Relaxed point defects in HfNa2O3 (C2/m)

Each is one defect in a periodic cell, named by the atoms that it adds and removes. Nearby atoms may have rearranged, and its site needn't be the most stable one. Unless it was free, the lattice is the bulk crystal's, which may come from another functional.

One O vacancy (Hf12Na24O35, charge +2), loosely relaxed in r2SCAN+rVV10:
71
Lattice="0 -9.6213 0 -8.3516 -4.8107 0.0399 3.7369 0 -10.8364" pbc="T T T"
Hf -1.837 -12.821 -10.775
Na -1.825 -9.615 -10.794
Hf 0.947 -8.001 -10.801
Hf -1.826 -6.433 -10.808
Hf 3.734 -6.42 -10.832
O 1.683 -9.623 -9.687
O -0.8 -7.843 -9.66
O -3.589 -6.599 -9.672
O 1.985 -6.581 -9.68
O 1.994 -3.03 -9.712
O -3.572 -12.639 -9.609
O -0.779 -11.414 -9.644
O -3.891 -9.611 -9.649
O -1.11 -4.811 -9.631
Na 0.235 -3.334 -8.263
Na -2.769 -11.024 -8.177
Na 0.011 -9.62 -8.16
Na 2.815 -8.096 -8.166
Na 0.024 -6.317 -8.152
Na -2.886 -4.969 -8.235
Na 2.79 -4.816 -8.164
Na 2.809 -1.526 -8.177
Na -2.757 -8.092 -8.138
O 1.11 -4.806 -6.564
O 0.794 -1.813 -6.584
O -4.754 -11.459 -6.484
O -1.589 -9.639 -6.523
O -4.737 -7.842 -6.528
O 0.821 -7.83 -6.544
O -1.941 -6.549 -6.54
O -4.39 -4.793 -6.549
Na 1.862 -9.618 -5.47
Na -3.666 -9.678 -5.417
Hf -6.459 -8.026 -5.374
Hf -0.937 -7.935 -5.439
Hf -3.697 -6.461 -5.381
Hf 1.816 -6.375 -5.449
Hf -3.956 -12.901 -5.26
Hf -0.721 -11.061 -5.29
Na -0.924 -4.799 -5.263
O -2.524 -11.645 -4.657
O -5.753 -9.623 -4.252
O -2.665 -7.855 -4.274
O -5.455 -6.581 -4.275
O 0.109 -6.579 -4.282
O 0.149 -3.007 -4.271
O -5.534 -12.664 -4.16
O -0.133 -9.567 -4.195
O -3.011 -4.826 -4.238
Na -4.643 -8.104 -2.653
Na -1.874 -6.328 -2.653
Na -1.854 -3.292 -2.703
Na -7.417 -12.892 -2.629
Na -7.4 -9.6 -2.632
Na -1.784 -9.487 -2.592
Na -7.369 -6.317 -2.602
Na -4.615 -4.864 -2.587
Na -4.801 -11.091 -2.55
O -0.725 -4.818 -1.15
O -1.04 -1.774 -1.17
O -6.605 -11.4 -1.082
O -3.513 -9.616 -1.143
O -6.594 -7.845 -1.108
O -1.038 -7.833 -1.123
O -3.821 -6.591 -1.118
O -6.294 -4.809 -1.087
O -3.843 -3.014 -1.131
Hf -2.779 -11.225 -0.014
Na -0.004 -9.615 -0.009
Na -2.788 -4.81 -0.012
Hf -0.005 -3.2 -0.018

One O vacancy (Hf12Na24O35), loosely relaxed in r2SCAN+rVV10:
71
Lattice="0 -9.6213 0 -8.3516 -4.8107 0.0399 3.7369 0 -10.8364" pbc="T T T"
Na -4.603 -4.812 -10.78
O -3.58 -12.631 -9.677
O -0.804 -11.41 -9.69
O -3.896 -9.62 -9.666
O 1.671 -9.623 -9.676
O -0.808 -7.838 -9.685
O -3.581 -6.612 -9.679
O 1.996 -6.611 -9.692
O 1.99 -3.022 -9.687
Na -5.543 -12.92 -8.083
Na -2.762 -11.145 -8.105
Na 0.022 -9.622 -8.105
Na -2.757 -8.097 -8.106
Na 0.044 -6.353 -8.102
Na -5.536 -6.329 -8.087
Na -2.739 -4.814 -8.116
Na 2.801 -4.81 -8.127
Na 0.039 -3.269 -8.096
O -4.735 -11.405 -6.527
O -1.636 -9.624 -6.547
O -4.738 -7.838 -6.523
O 0.835 -7.846 -6.541
O -1.953 -6.603 -6.529
O -4.415 -4.813 -6.538
O 1.156 -4.813 -6.548
O -1.956 -3.018 -6.527
O 0.839 -1.776 -6.543
Hf -3.701 -12.818 -5.391
Hf -6.476 -11.237 -5.372
Na -3.698 -9.623 -5.402
Hf -6.481 -8.009 -5.371
Hf -0.919 -8.01 -5.399
Hf -3.695 -6.428 -5.391
Na -6.477 -4.813 -5.372
Na -0.919 -4.812 -5.423
Hf -0.914 -1.613 -5.4
O -2.663 -11.401 -4.252
O -0.19 -9.621 -4.252
O 0.121 -6.59 -4.273
O 0.119 -3.034 -4.269
O -5.444 -12.653 -4.236
O -5.751 -9.622 -4.226
O -2.666 -7.846 -4.249
O -5.442 -6.595 -4.238
O -2.975 -4.81 -4.248
Na -4.621 -11.127 -2.7
Na -1.853 -9.622 -2.697
Na -4.621 -8.118 -2.699
Na 0.921 -8.108 -2.721
Na -1.85 -6.325 -2.702
Na -4.629 -4.81 -2.678
Na 0.921 -4.812 -2.718
Na -1.852 -3.298 -2.7
Na 0.923 -1.516 -2.721
O -6.623 -11.4 -1.141
O -3.513 -9.626 -1.132
O -6.628 -7.844 -1.127
O -1.048 -7.845 -1.139
O -3.826 -6.601 -1.127
O -6.279 -4.815 -1.106
O -0.746 -4.815 -1.148
O -3.831 -3.021 -1.125
O -1.042 -1.776 -1.141
Hf -5.581 -12.792 -0.005
Na -5.578 -9.623 0.01
Hf -2.786 -8.016 0.012
Hf -5.571 -6.448 -0.005
Hf -0.011 -6.425 -0.005
Na -2.787 -4.816 0.014
Hf -0.022 -3.2 -0.006
Hf -2.779 -1.613 0.011

One O vacancy (Hf12Na24O35, charge -2, atomic moments summing to 1.4 μB), loosely relaxed in r2SCAN+rVV10:
71
Lattice="0 -9.6213 0 -8.3516 -4.8107 0.0399 3.7369 0 -10.8364" pbc="T T T"
Hf 0.923 -7.993 -10.819
Hf -1.822 -6.269 -10.783
Hf -1.825 -3.351 -10.785
Hf 0.925 -1.632 -10.818
O -0.781 -11.38 -9.668
O -3.884 -9.622 -9.66
O 1.687 -9.623 -9.672
O -0.78 -7.865 -9.667
O 2.009 -6.609 -9.694
O 2.007 -3.017 -9.69
O -3.628 -12.639 -9.645
O -3.632 -6.603 -9.642
Na -2.717 -11.158 -8.167
Na 0.007 -9.623 -8.153
Na -2.716 -8.085 -8.169
Na 2.773 -4.811 -8.187
Na -5.51 -12.916 -8.136
Na 0.061 -6.351 -8.136
Na -5.51 -6.331 -8.134
Na -2.775 -4.814 -8.133
Na 0.059 -3.273 -8.135
O -4.738 -11.408 -6.516
O -1.637 -9.624 -6.549
O -4.739 -7.838 -6.514
O 0.837 -7.847 -6.53
O -1.966 -6.619 -6.51
O -4.421 -4.813 -6.518
O 1.173 -4.814 -6.535
O -1.968 -3.005 -6.509
O 0.838 -1.777 -6.53
Na -0.922 -4.813 -5.45
Hf -3.701 -12.815 -5.378
Hf -6.479 -11.236 -5.366
Na -3.701 -9.625 -5.393
Hf -6.481 -8.011 -5.365
Hf -0.92 -8.013 -5.396
Hf -3.699 -6.432 -5.378
Na -6.476 -4.813 -5.358
Hf -0.919 -1.612 -5.395
O -0.199 -9.622 -4.258
O 0.113 -6.588 -4.282
O 0.112 -3.038 -4.28
O -5.444 -12.647 -4.239
O -2.664 -11.397 -4.247
O -5.753 -9.622 -4.22
O -2.666 -7.851 -4.246
O -5.443 -6.6 -4.241
O -2.972 -4.812 -4.245
Na 0.92 -8.103 -2.681
Na -1.872 -6.331 -2.658
Na -1.871 -3.294 -2.658
Na 0.92 -1.519 -2.679
Na -4.688 -11.146 -2.61
Na -7.421 -9.623 -2.649
Na -1.833 -9.624 -2.648
Na -4.688 -8.1 -2.611
Na -4.614 -4.813 -2.629
O -6.404 -4.809 -1.276
O -6.636 -11.373 -1.16
O -6.638 -7.866 -1.151
O -1.039 -7.85 -1.154
O -3.781 -6.605 -1.155
O -0.746 -4.812 -1.167
O -3.781 -3.019 -1.152
O -1.04 -1.775 -1.155
O -3.511 -9.625 -1.145
Hf -8.308 -11.253 0.004
Na -5.576 -9.621 0.007
Na -0.005 -9.623 -0.007
Hf -8.311 -7.992 0.005
Na -2.745 -4.811 -0.002

One O vacancy (Hf12Na24O35, charge -1, atomic moments summing to 0.7 μB), loosely relaxed in r2SCAN+rVV10:
71
Lattice="0 -9.6213 0 -8.3516 -4.8107 0.0399 3.7369 0 -10.8364" pbc="T T T"
Hf 0.937 -8.012 -10.816
Na 0.972 -4.818 -10.813
Hf 0.936 -1.619 -10.814
O -3.591 -12.669 -9.685
O -0.786 -11.384 -9.685
O -3.89 -9.626 -9.668
O 1.686 -9.627 -9.676
O -0.786 -7.867 -9.686
O -3.595 -6.582 -9.679
O 2.006 -6.615 -9.692
O 2.003 -3.024 -9.689
Na 2.789 -4.818 -8.161
Na -5.518 -12.926 -8.114
Na -2.73 -11.163 -8.149
Na 0.016 -9.626 -8.126
Na -2.732 -8.09 -8.15
Na 0.048 -6.368 -8.112
Na -5.518 -6.33 -8.114
Na -2.746 -4.823 -8.117
Na 0.046 -3.267 -8.112
O -1.639 -9.629 -6.552
O -4.738 -11.415 -6.525
O 0.835 -7.856 -6.537
O -4.739 -7.843 -6.524
O -1.961 -6.618 -6.52
O -4.419 -4.819 -6.533
O 1.165 -4.819 -6.545
O -1.963 -3.017 -6.519
O 0.836 -1.781 -6.538
Hf -3.701 -12.823 -5.388
Hf -6.481 -11.243 -5.371
Na -3.703 -9.631 -5.405
Hf -6.483 -8.016 -5.37
Hf -0.921 -8.019 -5.398
Hf -3.7 -6.434 -5.387
Na -6.479 -4.821 -5.365
Na -0.921 -4.819 -5.437
Hf -0.92 -1.617 -5.398
O -0.199 -9.628 -4.258
O 0.114 -6.595 -4.28
O 0.113 -3.042 -4.279
O -5.445 -12.655 -4.241
O -2.668 -11.405 -4.25
O -5.752 -9.628 -4.226
O -2.67 -7.853 -4.249
O -5.443 -6.604 -4.242
O -2.978 -4.817 -4.245
Na -4.656 -11.143 -2.658
Na -1.845 -9.627 -2.677
Na -4.649 -8.114 -2.664
Na 0.917 -8.115 -2.699
Na -1.867 -6.327 -2.684
Na -4.646 -4.816 -2.664
Na 0.923 -4.821 -2.713
Na -1.865 -3.305 -2.685
Na 0.915 -1.517 -2.7
O -6.637 -11.389 -1.16
O -6.64 -7.86 -1.153
O -1.052 -7.843 -1.152
O -6.405 -4.817 -1.218
O -0.751 -4.815 -1.16
O -1.053 -1.791 -1.153
O -3.507 -9.628 -1.147
O -3.816 -6.593 -1.126
O -3.817 -3.038 -1.124
Hf -8.328 -11.249 0.008
Na -5.578 -9.625 0.002
Na -0.016 -9.626 -0.025
Hf -8.333 -8.003 0.008
Hf -5.56 -6.369 0.001
Hf -5.56 -3.266 0.004

One O vacancy (Hf12Na24O35, charge -4), loosely relaxed in r2SCAN+rVV10:
71
Lattice="0 -9.6213 0 -8.3516 -4.8107 0.0399 3.7369 0 -10.8364" pbc="T T T"
Hf 0.92 -11.231 -10.786
Hf 0.922 -8.014 -10.787
Na 0.98 -4.813 -10.792
O -3.574 -12.662 -9.697
O -3.875 -9.623 -9.651
O 1.707 -9.624 -9.678
O -3.578 -6.578 -9.688
O 2.005 -6.607 -9.692
O 2.003 -3.019 -9.69
O -0.76 -11.333 -9.646
O -0.758 -7.914 -9.648
Na -5.502 -12.904 -8.117
Na -2.748 -11.179 -8.101
Na 0.033 -9.623 -8.095
Na -2.749 -8.068 -8.102
Na 0.03 -6.369 -8.076
Na -5.503 -6.343 -8.114
Na -2.735 -4.819 -8.105
Na 2.794 -4.812 -8.144
Na 0.032 -3.257 -8.078
O -4.539 -4.812 -6.763
O -4.778 -11.368 -6.56
O -1.653 -9.624 -6.556
O -4.776 -7.882 -6.56
O 1.145 -4.811 -6.551
O 0.82 -7.85 -6.542
O -1.956 -6.565 -6.5
O -1.954 -3.058 -6.5
O 0.821 -1.775 -6.544
Na 1.842 -9.622 -5.458
Hf -6.442 -11.244 -5.407
Na -3.7 -9.627 -5.386
Hf -6.439 -8.003 -5.406
Hf -0.965 -8.002 -5.357
Hf -3.713 -6.26 -5.375
Na -0.883 -4.812 -5.377
Hf -3.71 -3.363 -5.376
Hf -0.965 -1.623 -5.357
O 0.129 -6.594 -4.269
O 0.131 -3.029 -4.266
O -5.451 -12.687 -4.245
O -2.629 -11.356 -4.197
O -5.746 -9.622 -4.208
O -0.18 -9.625 -4.248
O -2.63 -7.888 -4.198
O -5.452 -6.56 -4.246
O -2.806 -4.813 -4.037
Na -7.407 -12.915 -2.687
Na -4.643 -11.16 -2.682
Na -1.838 -9.623 -2.678
Na -4.64 -8.084 -2.686
Na -7.408 -6.329 -2.683
Na -1.868 -6.343 -2.675
Na -4.629 -4.811 -2.673
Na 0.897 -4.812 -2.742
Na -1.865 -3.281 -2.679
O -6.428 -4.808 -1.304
O -6.668 -11.348 -1.19
O -3.513 -9.623 -1.155
O -6.668 -7.89 -1.183
O -1.043 -7.848 -1.141
O -3.827 -6.579 -1.1
O -0.766 -4.809 -1.149
O -3.827 -3.043 -1.101
O -1.045 -1.778 -1.142
Hf -8.317 -11.234 -0.01
Na -5.575 -9.623 0.001
Na -0.012 -9.622 -0.034
Hf -8.316 -8.01 -0.01
Hf -5.562 -6.293 0.024
Hf -5.56 -3.332 0.023

One O vacancy (Hf24Na48O71, charge +1, atomic moments summing to 0.4 μB), relaxed in r2SCAN+rVV10:
143
Lattice="10.22 4.8107 -5.4581 4.6147 4.8107 10.7964 7.4362 -9.6213 -5.4448" pbc="T T T"
Na 13.928 -4.808 -8.192
Na 16.72 -3.292 -8.202
Na 13.925 -1.519 -8.19
O 12.275 -4.811 -6.619
O 14.748 -3.024 -6.619
O 11.964 -1.784 -6.607
O 17.532 -1.803 -6.609
O 15.054 0 -6.635
O 11.972 1.779 -6.609
Hf 10.221 -8.012 -5.45
Na 10.217 -4.811 -5.462
Na 15.755 -4.82 -5.493
Hf 12.99 -3.202 -5.476
Hf 10.214 -1.612 -5.46
Hf 15.743 -1.581 -5.503
Na 12.986 0.008 -5.477
Hf 10.217 1.611 -5.465
Hf 18.441 -3.223 -5.411
O 19.644 -1.843 -4.468
O 8.474 -7.843 -4.299
O 11.262 -6.598 -4.315
O 8.161 -4.812 -4.295
O 13.725 -4.809 -4.33
O 11.254 -3.029 -4.324
O 16.793 -3.041 -4.314
O 8.468 -1.781 -4.314
O 14.036 -1.774 -4.342
O 10.941 0.001 -4.319
O 16.512 -0.004 -4.347
O 8.471 1.783 -4.322
O 14.044 1.781 -4.342
O 11.256 3.025 -4.332
Na 9.277 -6.296 -2.772
Na 12.061 -4.814 -2.773
Na 9.281 -3.287 -2.761
Na 14.832 -3.296 -2.774
Na 12.073 -1.505 -2.775
Na 9.277 0.004 -2.761
Na 14.845 0.008 -2.78
Na 12.068 1.506 -2.77
Na 9.258 3.29 -2.753
Na 14.844 3.295 -2.773
Na 12 4.703 -2.842
Na 6.486 -4.801 -2.749
Na 6.503 -1.513 -2.74
Na 17.583 -1.492 -2.745
Na 6.499 1.516 -2.744
O 10.426 -4.822 -1.181
O 7.318 -3.03 -1.174
O 12.881 -3.027 -1.204
O 4.536 -1.785 -1.165
O 10.104 -1.775 -1.195
O 15.664 -1.78 -1.219
O 2.064 -0.002 -1.158
O 7.63 0 -1.187
O 13.191 0.002 -1.214
O 18.76 0.001 -1.247
O 4.53 1.783 -1.158
O 10.101 1.793 -1.194
O 15.667 1.778 -1.218
O 7.314 3.027 -1.179
O 12.883 3.033 -1.205
O 10.424 4.836 -1.197
Na 8.358 -4.821 -0.056
Hf 16.706 -3.199 -0.083
Hf 11.131 -3.149 -0.073
Hf 13.928 -1.606 -0.071
Na 11.134 0.012 -0.059
Na 16.706 -0.002 -0.076
Hf 13.924 1.609 -0.071
Hf 19.488 1.611 -0.093
Hf 11.14 3.184 -0.057
Hf 16.707 3.188 -0.086
Hf 11.221 -6.328 0.026
Hf 5.571 -3.186 -0.025
Hf 2.788 -1.617 -0.022
Hf 8.343 -1.608 -0.04
Na 5.569 0.002 -0.042
Hf 8.351 1.613 -0.042
Hf 5.566 3.201 -0.036
Na 13.933 4.788 -0.033
O 17.742 -1.784 1.046
O 20.212 -0.003 1.046
O 11.889 -4.799 1.121
O 9.394 -3.03 1.085
O 14.957 -3.024 1.063
O 6.605 -1.777 1.105
O 12.168 -1.78 1.076
O 3.512 -0.006 1.135
O 9.081 0.001 1.099
O 14.643 0.001 1.075
O 6.611 1.784 1.104
O 12.171 1.788 1.076
O 17.738 1.78 1.05
O 9.392 3.036 1.087
O 14.959 3.025 1.063
O 11.86 4.819 1.09
Na 13.007 -3.283 2.646
Na 15.769 -1.515 2.631
Na 12.991 0.001 2.647
Na 4.769 1.491 2.597
Na 15.763 1.515 2.625
Na 15.781 4.801 2.638
Na 12.99 6.318 2.638
Na 10.215 -4.77 2.688
Na 7.415 -3.293 2.665
Na 10.206 -1.513 2.66
Na 7.441 -0.014 2.678
Na 10.202 1.511 2.653
Na 7.436 3.307 2.658
Na 12.99 3.289 2.651
Na 10.211 4.767 2.691
O 11.016 -3.03 4.217
O 8.233 -1.783 4.227
O 13.801 -1.785 4.213
O 5.756 -0.002 4.226
O 11.327 -0.004 4.208
O 8.222 1.781 4.226
O 13.794 1.78 4.205
O 5.416 3.02 4.24
O 11.009 3.026 4.217
O 8.54 4.808 4.22
O 14.108 4.81 4.187
O 11.01 6.594 4.204
O 13.799 7.84 4.189
Na 12.05 -4.811 5.341
Na 12.05 4.812 5.348
Hf 12.051 8.009 5.342
Hf 12.051 -1.613 5.351
Na 9.272 -0.005 5.364
Hf 6.496 1.596 5.372
Hf 12.05 1.611 5.351
Hf 9.266 3.196 5.369
Na 6.512 4.826 5.368
O 10.302 -1.784 6.5
O 7.206 0.001 6.516
O 4.727 1.784 6.52
O 10.297 1.781 6.498
O 7.508 3.027 6.506
O 9.99 4.809 6.505
Na 8.333 1.517 8.067
Na 5.582 3.285 8.107
Na 8.339 4.815 8.077
